Relaxed structures: P4132 Ta3Al2C(100) on P63/mmc Ti3Al(0001)

3 cells of Ta3Al2C(100) on 5 of Ti3Al(0001), with [011] along [1-100]; the film is strained by −0.2% and −4.0% in the plane and +1.9% along its normal. The learned potential PET-MAD placed the film on the substrate, for up to three pairs of terminations. DFT then relaxed up to 6 Å on each side of the interface, with the rest of the substrate held and the rest of the film rigid, and the same atoms of each slab alone.

The interface (67 Al, 21 C, 63 Ta and 75 Ti atoms), relaxed in r2SCAN+rVV10:
226
Lattice="0 9.9428 0 -14.3512 -4.9714 0 0 0 36" pbc="T T F"
Al -8.615 -1.66 6.512
Al -11.485 3.312 6.512
Al -5.745 3.312 6.512
Al -0.004 3.312 6.512
Al -2.874 8.283 6.512
Ti -12.834 -4.098 6.619
Ti -11.484 -1.764 6.615
Ti -5.744 -1.764 6.615
Ti -13.007 0.877 6.612
Ti -9.964 0.874 6.619
Ti -7.267 0.877 6.612
Ti -4.223 0.874 6.619
Ti -1.526 0.877 6.612
Ti -8.614 3.208 6.615
Ti -2.873 3.208 6.615
Ti -10.137 5.848 6.612
Ti -7.094 5.845 6.619
Ti -4.396 5.848 6.612
Ti -1.353 5.845 6.619
Ti -0.003 8.179 6.615
Ti -14.35 -3.287 8.841
Ti -12.936 -0.84 8.84
Ti -10.024 -0.838 8.843
Ti -7.195 -0.84 8.84
Ti -4.283 -0.839 8.843
Ti -11.479 1.684 8.841
Ti -5.739 1.684 8.841
Ti -12.894 4.133 8.843
Ti -10.065 4.131 8.84
Ti -7.153 4.133 8.843
Ti -4.325 4.131 8.84
Ti -1.413 4.133 8.843
Ti -8.609 6.656 8.841
Ti -2.869 6.656 8.841
Ti -1.455 9.102 8.84
Al -11.48 -3.313 8.897
Al -8.61 1.658 8.897
Al -2.869 1.658 8.897
Al -5.74 6.63 8.897
Al 0.001 6.629 8.897
Ti -12.886 -4.126 11.182
Ti -11.481 -1.692 11.182
Al -8.611 -1.657 11.182
Ti -5.74 -1.692 11.182
Ti -12.946 0.846 11.182
Ti -10.016 0.846 11.182
Ti -7.205 0.846 11.182
Ti -4.276 0.846 11.182
Ti -1.465 0.846 11.182
Al -11.481 3.314 11.182
Ti -8.611 3.28 11.182
Al -5.74 3.314 11.182
Ti -2.87 3.28 11.182
Al 0 3.314 11.182
Ti -10.076 5.817 11.182
Ti -7.146 5.817 11.182
Ti -4.335 5.817 11.182
Ti -1.405 5.817 11.182
Al -2.87 8.286 11.182
Ti 0 8.251 11.182
Ti -9.971 4.177 13.288
Ti -14.287 -3.272 13.444
Ti -12.905 -0.836 13.448
Ti -11.478 1.742 13.414
Al -8.584 1.682 13.394
Ti -13.002 4.157 13.377
Ti -7.154 4.194 13.366
Ti -1.404 9.069 13.422
Ti -10.056 -0.863 13.472
Ti -7.286 -0.756 13.541
Ti -4.17 -0.79 13.501
Ti -5.754 1.642 13.498
Al -2.916 1.716 13.486
Ti -4.344 4.148 13.477
Ti -1.472 4.103 13.487
Al -5.721 6.632 13.467
Al -11.471 -3.385 13.559
Ti -2.881 6.632 13.593
Al -0.005 6.601 13.62
Ti -8.642 6.723 13.625
Al -11.444 3.579 15.34
Ti -5.671 -1.511 15.468
Ti -8.731 3.429 15.463
Al -14.331 -1.654 15.556
Ti -1.465 0.929 15.608
Ti -9.947 0.968 15.616
Al -5.896 3.407 15.59
Ti -11.439 -1.819 15.815
Ti -12.619 0.815 15.843
Ti -7.127 5.895 15.81
Al -2.401 8.159 15.796
Ti -14.006 3.265 15.924
Ti -4.322 0.878 15.995
Ti -3.225 3.414 16.035
Al -8.558 -1.58 16.126
Ti -4.315 6.042 16.164
Ti -10.076 5.75 16.287
Ti -13.156 -3.984 16.397
Ti -7.357 1.254 16.648
Ti -1.091 5.636 16.551
C -10.153 -2.414 17.324
C -5.43 2.279 17.29
C -0.897 7.496 17.378
Ta -10.915 2.66 17.666
Al -13.214 -1.151 17.845
Ta -1.364 2.621 17.756
Ta -6.215 7.609 17.8
Al -3.764 -1.22 17.926
Ta -10.527 -0.341 18.036
Al -8.41 3.756 17.999
Ta -1.075 -0.372 18.053
Ta -5.792 4.508 18.058
Al -3.06 4.664 18.54
Ta -13.42 1.729 18.577
Ta -3.82 1.701 18.649
Ta -8.629 6.698 18.647
Al -12.631 4.54 18.705
Al -7.814 -0.391 18.849
Ta -11.371 -2.896 19.154
C -11.388 1.285 19.232
C -1.799 1.242 19.318
C -6.581 6.188 19.29
Ta -1.805 7.06 19.269
Ta -6.506 2.079 19.365
Al -10.171 4.514 19.707
Al -0.616 4.512 19.67
Ta -14.081 -3.28 19.823
Al -5.373 -0.485 19.793
Ta -9.317 1.693 19.848
Ta -4.529 6.643 19.866
Ta -2.596 -0.364 20.519
Ta -12.149 -0.334 20.47
Ta -7.373 4.625 20.531
Al -9.476 -1.189 20.627
Al -14.251 3.783 20.608
Al -4.631 3.802 20.573
C -12.463 -2.422 21.009
Ta -11.788 2.553 21.011
C -7.748 2.533 21.081
Ta -2.2 2.526 21.05
Ta -7.003 7.498 21.054
C -2.953 7.495 21.081
Al -14.257 1.288 21.442
Al -4.685 1.313 21.483
Al -9.483 6.266 21.467
Ta -12.151 5.428 21.62
Ta -2.577 5.402 21.641
Ta -7.365 0.444 21.669
Ta -14.089 -1.608 22.276
Ta -9.335 3.37 22.296
Ta -4.536 8.337 22.312
Al -10.14 0.58 22.424
Al -0.56 0.575 22.433
Al -5.347 5.535 22.428
Ta -11.341 -1.98 22.849
Ta -6.555 2.987 22.847
C -11.36 3.756 22.84
C -1.77 3.751 22.85
C -6.567 -1.225 22.859
Ta -1.772 7.949 22.852
Al -12.556 0.583 23.274
Al -2.989 0.583 23.274
Al -7.772 5.554 23.274
Ta -8.589 -1.607 23.422
Ta -13.373 3.364 23.422
Ta -3.806 3.364 23.422
Ta -5.761 0.434 24.081
Ta -10.545 5.405 24.081
Ta -0.978 5.405 24.081
Al -13.214 -3.695 24.245
Al -8.43 1.277 24.245
Al -3.646 6.248 24.245
Ta -10.916 2.522 24.642
Ta -1.348 2.523 24.642
Ta -6.132 7.494 24.642
C -10.199 -2.453 24.655
C -5.415 2.519 24.655
C -0.631 7.49 24.655
Al -13.22 -1.198 25.054
Al -3.653 -1.198 25.054
Al -8.436 3.773 25.054
Ta -10.548 -0.365 25.216
Ta -5.764 4.606 25.216
Ta -0.981 9.577 25.216
Ta -13.379 1.685 25.859
Ta -3.811 1.685 25.859
Ta -8.595 6.656 25.859
Al -7.793 -0.503 26.042
Al -12.577 4.468 26.042
Al -3.01 4.468 26.042
C -11.333 1.27 26.431
C -1.765 1.27 26.431
C -6.549 6.242 26.431
Ta -11.346 -2.919 26.489
Ta -6.562 2.052 26.489
Ta -1.778 7.024 26.489
Ta -14.078 -3.273 26.944
Al -5.356 -0.479 26.879
Ta -9.294 1.698 26.944
Al -10.139 4.492 26.879
Al -0.572 4.492 26.879
Ta -4.511 6.67 26.944
Ta -12.129 -0.412 27.644
Ta -2.561 -0.412 27.644
Ta -7.345 4.559 27.644
Al -9.491 -1.203 27.94
Al -14.275 3.768 27.94
Al -4.707 3.768 27.94
Ta -7.001 -2.388 28.064
Ta -11.785 2.584 28.064
Ta -2.217 2.584 28.064
C -12.479 -2.438 28.352
C -7.696 2.533 28.352
C -2.912 7.505 28.352
Ta -7.373 0.479 28.748
Ta -12.156 5.45 28.748
Ta -2.589 5.45 28.748
Al -14.148 1.148 28.767
Al -4.581 1.147 28.767
Al -9.365 6.119 28.767
Ta -14.182 -1.648 29.293
Ta -9.398 3.323 29.293
Ta -4.614 8.295 29.293
Al -10.259 0.749 29.543
Al -0.692 0.749 29.543
Al -5.476 5.72 29.543

The strained slab of P4132 Ta3Al2C(100) alone (42 Al, 21 C and 63 Ta atoms), relaxed in r2SCAN+rVV10:
126
Lattice="0 9.9428 0 -14.3512 -4.9714 0 0 0 25.6" pbc="T T F"
C -10.24 -2.332 6.816
C -5.463 2.73 6.808
Ta -10.921 2.583 6.942
Ta -1.443 2.737 6.977
Ta -6.195 7.627 6.968
Al -13.207 -1.326 7.077
Al -8.433 3.709 7.08
Al -3.65 8.675 7.064
Ta -1.183 -0.191 7.199
Ta -5.845 4.676 7.212
C -0.091 8.058 7.176
Ta -10.581 -0.384 7.257
Ta -13.299 1.48 7.734
Ta -3.897 1.763 7.681
Ta -8.667 6.656 7.68
Al -12.744 4.391 7.905
Al -7.812 -0.423 8.028
Al -3.028 4.652 7.979
C -6.614 6.28 8.448
Ta -11.341 -2.899 8.535
C -11.313 1.242 8.478
C -1.868 1.384 8.46
Ta -6.53 2.139 8.548
Ta -1.675 7.222 8.535
Al -5.349 -0.463 8.895
Al -10.191 4.472 8.871
Al -0.581 4.522 8.891
Ta -14.111 -3.28 9.01
Ta -9.281 1.711 9.032
Ta -4.524 6.691 9.021
Ta -12.098 -0.366 9.695
Ta -2.552 -0.265 9.683
Ta -7.331 4.655 9.663
Al -4.662 3.836 9.831
Al -9.449 -1.188 9.858
Al -14.246 3.833 9.899
Ta -7 -2.407 10.24
Ta -11.777 2.543 10.232
Ta -2.224 2.607 10.231
C -2.945 7.559 10.226
C -12.532 -2.443 10.259
C -7.729 2.57 10.279
Al -14.235 1.307 10.631
Al -4.681 1.324 10.644
Al -9.467 6.244 10.628
Ta -12.149 5.394 10.834
Ta -2.567 5.457 10.831
Ta -7.349 0.456 10.853
Ta -14.099 -1.592 11.492
Ta -9.313 3.381 11.493
Ta -4.519 8.357 11.485
Al -10.123 0.594 11.641
Al -0.567 0.621 11.642
Al -5.341 5.576 11.629
Ta -11.328 -1.99 12.04
C -6.551 -1.209 12.049
Ta -6.54 3.006 12.048
C -1.774 3.787 12.047
Ta -1.753 7.978 12.027
C -11.34 3.755 12.052
Al -12.547 0.602 12.472
Al -2.979 0.602 12.472
Al -7.763 5.573 12.472
Ta -8.58 -1.588 12.62
Ta -13.364 3.383 12.62
Ta -3.796 3.383 12.62
Ta -5.752 0.453 13.279
Ta -10.536 5.424 13.279
Ta -0.968 5.424 13.279
Al -13.204 -3.676 13.443
Al -8.421 1.296 13.443
Al -3.637 6.267 13.443
Ta -10.907 2.542 13.839
Ta -1.339 2.542 13.839
Ta -6.123 7.513 13.839
C -10.19 -2.434 13.853
C -5.406 2.538 13.853
C -0.622 7.509 13.853
Al -13.211 -1.179 14.252
Al -3.643 -1.179 14.252
Al -8.427 3.792 14.252
Ta -10.539 -0.346 14.414
Ta -5.755 4.625 14.414
Ta -0.972 9.597 14.414
Ta -13.37 1.704 15.057
Ta -3.802 1.704 15.057
Ta -8.586 6.675 15.057
Al -7.784 -0.484 15.24
Al -12.568 4.487 15.24
Al -3.001 4.487 15.24
C -11.324 1.289 15.629
C -1.756 1.29 15.629
C -6.54 6.261 15.629
Ta -11.337 -2.9 15.687
Ta -6.553 2.071 15.687
Ta -1.769 7.043 15.687
Ta -14.069 -3.254 16.142
Al -5.347 -0.46 16.077
Ta -9.285 1.717 16.142
Al -10.13 4.511 16.077
Al -0.563 4.511 16.077
Ta -4.502 6.689 16.142
Ta -12.119 -0.393 16.842
Ta -2.552 -0.393 16.842
Ta -7.336 4.579 16.842
Al -9.482 -1.184 17.138
Al -14.266 3.788 17.138
Al -4.698 3.788 17.138
Ta -6.992 -2.369 17.262
Ta -11.776 2.603 17.262
Ta -2.208 2.603 17.262
C -12.47 -2.419 17.55
C -7.687 2.552 17.55
C -2.903 7.524 17.55
Ta -7.364 0.498 17.946
Ta -12.147 5.469 17.946
Ta -2.58 5.469 17.946
Al -14.139 1.167 17.965
Al -4.572 1.167 17.965
Al -9.355 6.138 17.965
Ta -14.173 -1.629 18.491
Ta -9.389 3.342 18.491
Ta -4.605 8.314 18.491
Al -10.25 0.768 18.741
Al -0.683 0.768 18.741
Al -5.467 5.739 18.741

The interface (67 Al, 21 C, 63 Ta and 75 Ti atoms), relaxed in r2SCAN+rVV10:
226
Lattice="0 9.9428 0 -14.3512 -4.9714 0 0 0 35.84" pbc="T T F"
Al -8.615 -1.66 6.585
Al -11.485 3.312 6.585
Al -5.745 3.312 6.585
Al -0.004 3.312 6.585
Al -2.874 8.283 6.585
Ti -12.834 -4.098 6.691
Ti -11.484 -1.764 6.688
Ti -5.744 -1.764 6.688
Ti -13.007 0.877 6.685
Ti -9.964 0.874 6.691
Ti -7.267 0.877 6.685
Ti -4.223 0.874 6.691
Ti -1.526 0.877 6.685
Ti -8.614 3.208 6.688
Ti -2.873 3.208 6.688
Ti -10.137 5.848 6.685
Ti -7.094 5.845 6.691
Ti -4.396 5.848 6.685
Ti -1.353 5.845 6.691
Ti -0.003 8.179 6.688
Ti -14.35 -3.287 8.914
Ti -12.936 -0.84 8.913
Ti -10.024 -0.838 8.916
Ti -7.195 -0.84 8.913
Ti -4.283 -0.839 8.916
Ti -11.479 1.684 8.914
Ti -5.739 1.684 8.914
Ti -12.894 4.133 8.916
Ti -10.065 4.131 8.913
Ti -7.153 4.133 8.916
Ti -4.325 4.131 8.913
Ti -1.413 4.133 8.916
Ti -8.609 6.656 8.914
Ti -2.869 6.656 8.914
Ti -1.455 9.102 8.913
Al -11.48 -3.313 8.97
Al -8.61 1.658 8.97
Al -2.869 1.658 8.97
Al -5.74 6.63 8.97
Al 0.001 6.629 8.97
Ti -12.886 -4.126 11.255
Ti -11.481 -1.692 11.255
Al -8.611 -1.657 11.255
Ti -5.74 -1.692 11.255
Ti -12.946 0.846 11.255
Ti -10.016 0.846 11.255
Ti -7.205 0.846 11.255
Ti -4.276 0.846 11.255
Ti -1.465 0.846 11.255
Al -11.481 3.314 11.255
Ti -8.611 3.28 11.255
Al -5.74 3.314 11.255
Ti -2.87 3.28 11.255
Al 0 3.314 11.255
Ti -10.076 5.817 11.255
Ti -7.146 5.817 11.255
Ti -4.335 5.817 11.255
Ti -1.405 5.817 11.255
Al -2.87 8.286 11.255
Ti 0 8.251 11.255
Ti -4.376 -0.722 13.374
Ti -2.813 6.529 13.443
Ti -1.478 9.206 13.368
Al -11.5 -3.358 13.537
Ti -12.929 -0.807 13.478
Ti -5.677 1.699 13.508
Al -2.857 1.726 13.503
Ti -7.245 4.025 13.533
Ti -4.347 4.22 13.53
Al -0.013 6.621 13.512
Ti -14.326 -3.227 13.618
Ti -7.111 -0.871 13.594
Ti -9.928 -0.786 13.562
Ti -12.916 4.171 13.591
Ti -8.702 6.66 13.573
Al -5.662 6.678 13.612
Al -8.609 1.641 13.711
Ti -11.465 1.679 13.741
Ti -10.097 4.132 13.659
Ti -1.295 4.157 13.659
Al -3.024 8.236 15.276
Ti -11.207 -1.541 15.466
Al -5.668 3.377 15.572
Ti -7.316 5.682 15.611
Ti -0.337 8.317 15.558
Ti -1.414 0.839 15.695
Ti -4.087 0.75 15.787
Ti -2.909 3.277 15.826
Al -8.285 -1.7 15.864
Ti -13.192 0.738 15.855
Al -11.918 3.391 16.01
Ti -10.138 5.75 15.953
Ti -12.87 -3.82 16.075
Ti -6.917 1.027 16.122
Ti -5.613 -1.667 16.18
Ti -9.284 2.962 16.297
Al -0.275 3.333 16.321
Ti -1.701 5.963 16.304
Ti -4.535 5.695 16.786
Ti -9.681 0.42 16.883
Ta -7.253 3.742 17.693
Ta -2.573 8.543 17.71
Ta -12.168 -1.41 17.753
C -8.024 1.607 17.756
Al -4.714 2.682 17.806
Al -9.61 -2.256 17.917
Al -14.256 2.611 17.911
C -2.961 6.443 18.022
C -12.376 -3.506 18.067
Ta -7.067 6.563 18.13
Ta -11.828 1.462 18.213
Ta -2.345 1.455 18.165
Al -14.312 0.112 18.448
Al -4.832 0.077 18.387
Al -9.468 5.108 18.547
Ta -7.511 -0.532 18.63
Ta -12.116 4.421 18.625
Ta -2.624 4.374 18.65
Ta -14.153 -2.726 19.264
Ta -9.347 2.284 19.305
Ta -4.572 7.263 19.317
Al -10.209 -0.425 19.544
Al -5.375 4.559 19.473
Al -0.606 9.499 19.451
Ta -6.615 1.943 19.809
C -6.605 -2.228 19.875
C -11.369 2.743 19.894
C -1.809 2.727 19.876
Ta -1.819 6.882 19.915
Ta -11.41 -3.054 19.978
Al -3.06 -0.464 20.307
Al -12.637 -0.469 20.364
Al -7.799 4.517 20.366
Ta -8.628 -2.611 20.54
Ta -13.4 2.335 20.516
Ta -3.858 2.321 20.493
Ta -5.834 -0.601 21.1
Ta -1.031 4.343 21.112
Ta -10.603 4.355 21.135
Al -8.48 0.248 21.279
Al -13.285 5.189 21.274
Al -3.703 5.204 21.29
C -10.213 -3.498 21.726
Ta -10.963 1.491 21.709
C -5.496 1.486 21.666
Ta -1.403 1.484 21.688
C -0.658 6.447 21.705
Ta -6.179 6.469 21.711
Al -13.28 -2.264 22.097
Al -8.486 2.727 22.105
Al -3.703 7.708 22.088
Ta -10.598 -1.403 22.297
Ta -5.82 3.563 22.263
Ta -1.03 8.544 22.276
Ta -13.428 0.636 22.931
Ta -3.867 0.646 22.908
Ta -8.635 5.612 22.936
Al -7.825 -1.535 23.085
Al -12.608 3.437 23.085
Al -3.041 3.437 23.085
Ta -11.402 -3.948 23.503
C -11.404 0.262 23.498
C -1.836 0.262 23.498
Ta -6.619 1.023 23.503
C -6.62 5.233 23.498
Ta -1.835 5.995 23.503
Al -5.402 -1.534 23.91
Al -10.185 3.438 23.91
Al -0.618 3.438 23.91
Ta -14.156 -4.316 24.062
Ta -9.373 0.656 24.062
Ta -4.589 5.627 24.062
Ta -12.206 -1.398 24.686
Ta -7.423 3.573 24.686
Ta -2.639 8.544 24.686
Al -9.52 -2.231 24.891
Al -14.303 2.74 24.891
Al -4.736 2.74 24.891
C -12.59 -3.497 25.288
Ta -11.822 1.497 25.294
C -7.806 1.474 25.288
Ta -2.255 1.497 25.294
C -3.022 6.446 25.288
Ta -7.039 6.469 25.294
Al -14.295 0.242 25.695
Al -4.727 0.242 25.695
Al -9.511 5.214 25.695
Ta -7.397 -0.616 25.87
Ta -12.181 4.356 25.87
Ta -2.614 4.356 25.87
Ta -14.171 -2.613 26.481
Ta -9.387 2.359 26.481
Ta -4.603 7.33 26.481
Al -10.166 -0.46 26.676
Al -5.382 4.511 26.676
Al -0.599 9.483 26.676
Ta -11.417 -3.004 27.021
Ta -6.633 1.967 27.021
Ta -1.85 6.939 27.021
C -6.636 -2.162 27.14
C -11.42 2.809 27.14
C -1.852 2.809 27.14
Al -12.609 -0.459 27.529
Al -3.041 -0.459 27.529
Al -7.825 4.513 27.529
Ta -8.671 -2.709 27.63
Ta -13.455 2.262 27.63
Ta -3.888 2.262 27.63
Ta -5.745 -0.44 28.299
Ta -10.529 4.532 28.299
Ta -0.962 4.532 28.299
Al -8.485 0.106 28.625
Ta -10.921 1.431 28.618
Ta -1.353 1.431 28.618
Al -13.269 5.077 28.625
Al -3.701 5.077 28.625
Ta -6.137 6.402 28.618
C -10.322 -3.428 28.909
C -5.538 1.544 28.909
C -0.755 6.515 28.909
Al -13.37 -2.236 29.307
Ta -10.684 -1.508 29.301
Al -8.586 2.736 29.307
Ta -5.9 3.463 29.301
Al -3.802 7.707 29.307
Ta -1.116 8.434 29.301

The strained slab of P4132 Ta3Al2C(100) alone (42 Al, 21 C and 63 Ta atoms), relaxed in r2SCAN+rVV10:
126
Lattice="0 9.9428 0 -14.3512 -4.9714 0 0 0 25.6" pbc="T T F"
Al -9.447 -2.266 6.951
Ta -12.119 -1.501 6.966
Al -14.23 2.706 6.951
Al -4.664 2.706 6.951
Ta -7.335 3.471 6.966
Ta -2.551 8.442 6.966
C -12.401 -3.429 7.358
C -7.617 1.542 7.358
C -2.834 6.513 7.358
Al -14.313 0.099 7.711
Al -4.746 0.098 7.711
Ta -11.874 1.448 7.661
Ta -2.307 1.448 7.661
Al -9.53 5.07 7.711
Ta -7.09 6.42 7.661
Ta -7.508 -0.453 8.017
Ta -12.292 4.519 8.017
Ta -2.724 4.519 8.017
Ta -14.144 -2.729 8.598
Ta -9.36 2.242 8.599
Ta -4.577 7.214 8.599
Al -10.197 -0.487 8.752
Al -5.413 4.485 8.752
Al -0.629 9.456 8.752
C -6.598 -2.176 9.143
C -11.382 2.796 9.143
C -1.814 2.796 9.144
Ta -11.387 -3.011 9.26
Ta -6.603 1.96 9.26
Ta -1.82 6.931 9.26
Al -12.629 -0.476 9.612
Al -3.062 -0.476 9.612
Al -7.845 4.495 9.612
Ta -8.64 -2.634 9.815
Ta -13.423 2.337 9.815
Ta -3.856 2.337 9.815
Ta -5.849 -0.623 10.407
Ta -10.633 4.348 10.407
Ta -1.065 4.348 10.407
Al -8.515 0.227 10.588
Al -13.298 5.199 10.588
Al -3.731 5.199 10.588
C -10.22 -3.52 11.009
Ta -10.983 1.477 10.974
C -5.437 1.451 11.009
Ta -1.415 1.477 10.974
Ta -6.199 6.448 10.974
C -0.653 6.423 11.009
Al -13.287 -2.247 11.395
Al -8.504 2.724 11.395
Al -3.72 7.696 11.395
Ta -10.607 -1.406 11.594
Ta -5.824 3.566 11.594
Ta -1.04 8.537 11.594
Ta -13.433 0.637 12.244
Ta -3.866 0.637 12.244
Ta -8.65 5.609 12.244
Al -7.831 -1.534 12.386
Al -12.614 3.438 12.386
Al -3.047 3.438 12.386
Ta -11.408 -3.947 12.804
C -11.41 0.263 12.8
C -1.842 0.263 12.8
Ta -6.625 1.024 12.804
C -6.626 5.234 12.8
Ta -1.841 5.996 12.804
Al -5.407 -1.533 13.212
Al -10.191 3.439 13.212
Al -0.624 3.439 13.212
Ta -14.162 -4.315 13.363
Ta -9.379 0.657 13.363
Ta -4.595 5.628 13.363
Ta -12.212 -1.397 13.988
Ta -7.429 3.574 13.988
Ta -2.645 8.545 13.988
Al -9.526 -2.231 14.192
Al -14.309 2.741 14.192
Al -4.742 2.741 14.192
C -12.596 -3.496 14.59
Ta -11.828 1.498 14.596
C -7.812 1.475 14.59
Ta -2.261 1.498 14.596
C -3.028 6.447 14.59
Ta -7.045 6.469 14.596
Al -14.301 0.243 14.996
Al -4.733 0.243 14.996
Al -9.517 5.215 14.996
Ta -7.403 -0.615 15.172
Ta -12.187 4.357 15.172
Ta -2.619 4.357 15.172
Ta -14.177 -2.612 15.783
Ta -9.393 2.36 15.783
Ta -4.609 7.331 15.783
Al -10.172 -0.459 15.978
Al -5.388 4.512 15.978
Al -0.605 9.484 15.978
Ta -11.423 -3.003 16.323
Ta -6.639 1.968 16.323
Ta -1.856 6.94 16.323
C -6.642 -2.161 16.442
C -11.426 2.81 16.442
C -1.858 2.81 16.442
Al -12.615 -0.458 16.83
Al -3.047 -0.458 16.83
Al -7.831 4.514 16.83
Ta -8.677 -2.708 16.931
Ta -13.461 2.263 16.931
Ta -3.894 2.263 16.931
Ta -5.751 -0.439 17.6
Ta -10.535 4.533 17.6
Ta -0.968 4.533 17.6
Al -8.491 0.107 17.927
Ta -10.927 1.432 17.919
Ta -1.359 1.432 17.919
Al -13.275 5.078 17.927
Al -3.707 5.078 17.927
Ta -6.143 6.403 17.919
C -10.328 -3.427 18.21
C -5.544 1.545 18.21
C -0.761 6.516 18.21
Al -13.376 -2.235 18.608
Ta -10.69 -1.507 18.603
Al -8.592 2.736 18.608
Ta -5.906 3.464 18.603
Al -3.808 7.708 18.608
Ta -1.122 8.435 18.603
